Relaxed crystal structures

Cu2CoSbO5 (Cmmm), relaxed in r2SCAN+U+rVV10:
{"group": "Cmmm", "cell": {"a": 6.064, "b": 11.715, "c": 3.434}, "sites": [["Cu", "4e", 0.25, 0.25, 0], ["Co", "2c", 0.5, 0, 0.5], ["Sb", "2a", 0, 0, 0], ["O", "2b", 0.5, 0, 0], ["O", "4h", 0.1994, 0, 0.5], ["O", "4i", 0, 0.1658, 0]]}

Cu2CoSbO5 (C2/m), relaxed in r2SCAN+U+rVV10:
{"group": "C2/m", "cell": {"a": 5.355, "b": 15.164, "c": 10.85, "beta": 101.65}, "sites": [["Cu", "4g", 0, 0.1888, 0], ["Cu", "4g", 0, 0.4004, 0], ["Cu", "4h", 0.5, 0.293, 0.5], ["Cu", "4i", 0.8078, 0, 0.2915], ["Co", "8j", 0.7866, 0.1983, 0.249], ["Sb", "8j", 0.8031, 0.3971, 0.284], ["O", "4i", 0.089, 0, 0.2009], ["O", "8j", 0.0992, 0.1915, 0.169], ["O", "8j", 0.0592, 0.4025, 0.1732], ["O", "4i", 0.5118, 0, 0.3723], ["O", "8j", 0.5113, 0.2027, 0.3673], ["O", "8j", 0.5251, 0.3868, 0.3781]]}

Cu2CoSbO5 (Cm), relaxed in r2SCAN+U+rVV10:
{"group": "Cm", "cell": {"a": 5.154, "b": 8.901, "c": 27.423, "beta": 90.2}, "sites": [["Sb", "4b", 0, 0.3331, 0], ["O", "2a", 0.6288, 0, 0.9587], ["O", "4b", 0.1854, 0.1855, 0.9583], ["O", "2a", 0.345, 0, 0.0381], ["O", "4b", 0.8282, 0.1724, 0.038], ["Co", "2a", 0.0015, 0, 0.0826], ["O", "2a", 0.6583, 0, 0.1234], ["O", "4b", 0.1742, 0.1753, 0.1245], ["Sb", "4b", 0.0013, 0.3359, 0.1632], ["O", "2a", 0.3806, 0, 0.204], ["O", "4b", 0.8212, 0.1839, 0.2038], ["Cu", "4b", 0.8257, 0.1792, 0.2709], ["O", "2a", 0.3717, 0, 0.3384], ["O", "4b", 0.8226, 0.1807, 0.3384], ["Sb", "4b", 0.001, 0.3358, 0.3782], ["O", "2a", 0.6421, 0, 0.4205], ["O", "4b", 0.1851, 0.1841, 0.4196], ["Cu", "2a", 0.6625, 0, 0.4882], ["Cu", "4b", 0.177, 0.1737, 0.4877], ["O", "2a", 0.6743, 0, 0.554], ["O", "4b", 0.1732, 0.1665, 0.5538], ["Co", "2a", 0.0068, 0, 0.5881], ["Co", "4b", 0.0068, 0.3332, 0.588], ["O", "2a", 0.3409, 0, 0.6216], ["O", "4b", 0.8396, 0.1671, 0.6218], ["Cu", "2a", 0.3575, 0, 0.6881], ["Cu", "4b", 0.8321, 0.1715, 0.6885], ["O", "2a", 0.3557, 0, 0.7537], ["O", "4b", 0.8309, 0.1717, 0.7545], ["Cu", "2a", 0.0032, 0, 0.7893], ["Co", "4b", 0.0033, 0.3336, 0.7892], ["O", "2a", 0.6506, 0, 0.825], ["O", "4b", 0.1758, 0.172, 0.8241], ["Cu", "2a", 0.628, 0, 0.8902], ["Cu", "4b", 0.1839, 0.1819, 0.8898]]}

Cu2CoSbO5 (C2/m), relaxed in r2SCAN+U+rVV10:
{"group": "C2/m", "cell": {"a": 5.529, "b": 14.875, "c": 10.576, "beta": 92.61}, "sites": [["Cu", "4g", 0, 0.2064, 0], ["Cu", "4g", 0, 0.3927, 0], ["Co", "4h", 0.5, 0.2959, 0.5], ["Co", "4i", 0.6965, 0, 0.2844], ["Cu", "8j", 0.6998, 0.1981, 0.262], ["Sb", "8j", 0.6943, 0.3978, 0.2719], ["O", "4i", 0.0351, 0, 0.1751], ["O", "8j", 0.0531, 0.2021, 0.1686], ["O", "8j", 1.0028, 0.398, 0.1767], ["O", "4i", 0.3515, 0, 0.3693], ["O", "8j", 0.3028, 0.2029, 0.3845], ["O", "8j", 0.3847, 0.3924, 0.363]]}

Cu2CoSbO5 (C2), relaxed in r2SCAN+U+rVV10:
{"group": "C2", "cell": {"a": 5.353, "b": 9.042, "c": 25.397, "beta": 91.02}, "sites": [["Sb", "2a", 0, 0.3333, 0], ["Sb", "2a", 0, 0.6687, 0], ["O", "4c", 0.3627, 0.0008, 0.0416], ["O", "4c", 0.8241, 0.1779, 0.0411], ["O", "4c", 0.825, 0.8249, 0.0408], ["Co", "4c", 0.0035, 0.0007, 0.0799], ["O", "4c", 0.6891, -0.0004, 0.1383], ["O", "4c", 0.6708, 0.3523, 0.1365], ["O", "4c", 0.6767, 0.652, 0.1327], ["Sb", "4c", 0.3601, 0.0068, 0.175], ["Cu", "4c", 0.3541, 0.3405, 0.1773], ["Co", "4c", 0.3575, 0.673, 0.176], ["O", "4c", 0.0599, 0.011, 0.2227], ["O", "4c", 1.0312, 0.3457, 0.2172], ["O", "4c", 1.016, 0.6745, 0.2164], ["Cu", "4c", 0.0484, 0.0151, 0.2935], ["Cu", "4c", 0.0572, 0.3524, 0.2887], ["Cu", "4c", 0.0427, 0.6703, 0.2881], ["O", "4c", 1.0376, 0.0144, 0.367], ["O", "4c", 0.074, 0.3519, 0.3605], ["O", "4c", 0.0732, 0.6753, 0.3599], ["Sb", "4c", 0.7128, 0.0143, 0.4045], ["Cu", "4c", 0.7136, 0.346, 0.4004], ["Cu", "4c", 0.7144, 0.6822, 0.401], ["O", "4c", 0.393, 0.0144, 0.4459], ["O", "4c", 0.309, 0.3449, 0.4519], ["O", "4c", 0.3086, 0.6843, 0.4516], ["Co", "2b", 0, 0.3404, 0.5], ["Co", "2b", 0, 0.6887, 0.5]]}

Cu2CoSbO5 (Cm), relaxed in r2SCAN+U+rVV10:
{"group": "Cm", "cell": {"a": 5.359, "b": 9.045, "c": 25.463, "beta": 90.61}, "sites": [["Sb", "4b", 0, 0.3322, 0], ["O", "2a", 0.3602, 0, 0.0408], ["O", "4b", 0.8236, 0.1753, 0.04], ["Co", "2a", 0.0007, 0, 0.0833], ["O", "2a", 0.688, 0, 0.1377], ["O", "4b", 0.6824, 0.3485, 0.1351], ["Sb", "2a", 0.3622, 0, 0.1753], ["Co", "4b", 0.3566, 0.3327, 0.1773], ["O", "2a", 0.052, 0, 0.2216], ["O", "4b", 1.0208, 0.3385, 0.2182], ["Cu", "2a", 0.0386, 0, 0.2926], ["Cu", "4b", 0.0386, 0.3417, 0.2893], ["O", "2a", 1.0223, 0, 0.3653], ["O", "4b", 0.0543, 0.3361, 0.3607], ["Sb", "2a", 0.6901, 0, 0.4034], ["Cu", "4b", 0.6914, 0.333, 0.4037], ["O", "2a", 0.365, 0, 0.4439], ["O", "4b", 0.3274, 0.3352, 0.4458], ["Cu", "2a", 0.3484, 0, 0.5169], ["Cu", "4b", 0.3628, 0.3399, 0.5165], ["O", "2a", 0.3466, 0, 0.5911], ["O", "4b", 0.3931, 0.3365, 0.5875], ["Sb", "2a", 0.0288, 0, 0.6317], ["Cu", "4b", 0.0314, 0.3336, 0.626], ["O", "2a", 0.6977, 0, 0.6685], ["O", "4b", 0.6221, 0.3294, 0.6786], ["Co", "4b", 0.311, 0.3219, 0.7269], ["O", "2a", 0.899, 0, 0.7682], ["O", "4b", 0.0019, 0.3233, 0.7827], ["Sb", "2a", 0.6524, 0, 0.8253], ["Cu", "4b", 0.6636, 0.3336, 0.8261], ["O", "2a", 0.3222, 0, 0.8595], ["O", "4b", 0.3499, 0.3552, 0.8652], ["Co", "2a", -0.0029, 0, 0.9229], ["O", "2a", 0.6346, 0, 0.9574], ["O", "4b", 0.1782, 0.1777, 0.9583]]}

Cu2CoSbO5 (P-1), relaxed in r2SCAN+U+rVV10:
{"group": "P-1", "cell": {"a": 5.786, "b": 6.085, "c": 7.54, "alpha": 100.02, "beta": 58.6, "gamma": 101.42}, "sites": [["Cu", "2i", 0.3228, 0.1133, 0.9475], ["Sb", "2i", 0.9187, 0.315, 0.8526], ["Co", "2i", 0.4711, 0.4614, 0.3099], ["Cu", "2i", 0.8455, 0.1308, 0.4621], ["O", "2i", 0.7632, 0.5648, 0.3887], ["O", "2i", 0.3207, 0.7223, 0.2735], ["O", "2i", -0.0061, 0.9933, 0.2003], ["O", "2i", 0.5909, 0.1958, 0.107], ["O", "2i", 0.1732, 0.3861, -0.0174]]}

Cu2CoSbO5 (P-1), relaxed in r2SCAN+U+rVV10:
{"group": "P-1", "cell": {"a": 5.55, "b": 6.505, "c": 7.07, "alpha": 99.66, "beta": 61.02, "gamma": 102.13}, "sites": [["Co", "2i", 0.315, 0.1065, 0.9489], ["Sb", "2i", 0.9216, 0.3184, 0.8413], ["Cu", "2i", 0.4724, 0.4687, 0.2912], ["Cu", "2i", 0.8082, 0.1086, 0.4523], ["O", "2i", 0.7724, 0.5612, 0.4083], ["O", "2i", 0.3339, 0.7344, 0.2905], ["O", "2i", 0.9585, 0.9586, 0.1939], ["O", "2i", 0.5809, 0.1963, 0.0994], ["O", "2i", 0.1935, 0.4068, 0.9834]]}

Cu2CoSbO5 (C2/c), relaxed in r2SCAN+U+rVV10:
{"group": "C2/c", "cell": {"a": 13.06, "b": 5.292, "c": 12.851, "beta": 99.62}, "sites": [["Co", "8f", 0.2294, 0.5033, 0.0553], ["Sb", "8f", 0.1904, -0.0007, 0.1631], ["Cu", "8f", 0.4416, 0.7495, 0.1473], ["Cu", "8f", 0.482, 0.262, 0.0316], ["O", "8f", 0.4234, 0.3198, 0.7915], ["O", "8f", 0.3899, 0.7984, 0.8956], ["O", "8f", 0.345, 0.3312, 0.9795], ["O", "8f", 0.3057, 0.8447, 0.0966], ["O", "8f", 0.2748, 0.3198, 0.2]]}

Cu2CoSbO5 (P-1), relaxed in r2SCAN+U+rVV10:
{"group": "P-1", "cell": {"a": 5.17, "b": 6.364, "c": 12.582, "alpha": 100.57, "beta": 91.37, "gamma": 95.35}, "sites": [["Cu", "2i", 0.1732, 0.3939, 0.1694], ["Cu", "2i", 0.2305, 0.5298, 0.9519], ["Cu", "2i", 0.2549, 0.5484, 0.4368], ["Cu", "2i", 0.3016, 0.3566, 0.712], ["Co", "2i", 0.26, 0.0403, 0.9451], ["Co", "2i", 0.2611, 0.0565, 0.4558], ["Sb", "2i", 0.2333, 0.8899, 0.1713], ["Sb", "2i", 0.2345, 0.8282, 0.6543], ["O", "2i", 0.0492, 0.5588, 0.6844], ["O", "2i", 0.0635, 0.7773, 0.5033], ["O", "2i", 0.0818, 0.0187, 0.308], ["O", "2i", 0.1005, 0.1136, 0.0984], ["O", "2i", 0.1167, 0.271, 0.8659], ["O", "2i", 0.3609, 0.6501, 0.2253], ["O", "2i", 0.3744, 0.797, 0.0244], ["O", "2i", 0.4055, 0.0888, 0.6082], ["O", "2i", 0.429, 0.9143, 0.796], ["O", "2i", 0.4902, 0.3287, 0.4251]]}

Cu2CoSbO5 (P21/c), relaxed in r2SCAN+U+rVV10:
{"group": "P2_1/c", "cell": {"a": 8.499, "b": 5.301, "c": 12.536, "beta": 49.71}, "sites": [["Co", "4e", 0.961, 0.2446, 0.0755], ["Sb", "4e", 0.8671, 0.7311, 0.2331], ["Cu", "4e", 0.3704, 0.6257, 0.9793], ["Cu", "4e", 0.4625, 0.0674, 0.8113], ["O", "4e", 0.3679, 0.1619, 0.5799], ["O", "4e", 0.2809, 0.5736, 0.7468], ["O", "4e", 0.1989, 0.0906, 0.8773], ["O", "4e", 0.1047, 0.5957, 0.0434], ["O", "4e", 0.023, 0.0539, 0.188]]}

Cu2CoSbO5 (P21/c), relaxed in r2SCAN+U+rVV10:
{"group": "P2_1/c", "cell": {"a": 8.469, "b": 5.612, "c": 11.816, "beta": 49.69}, "sites": [["Cu", "4e", 0.9465, 0.2254, 0.0815], ["Sb", "4e", 0.8598, 0.7093, 0.234], ["Co", "4e", 0.3215, 0.6686, 0.0672], ["Cu", "4e", 0.4673, 0.1215, 0.8201], ["O", "4e", 0.3718, 0.1776, 0.5736], ["O", "4e", 0.2777, 0.6068, 0.7284], ["O", "4e", 0.209, 0.14, 0.8806], ["O", "4e", 0.1206, 0.6411, 0.0334], ["O", "4e", -0.0125, 0.0556, 0.2071]]}
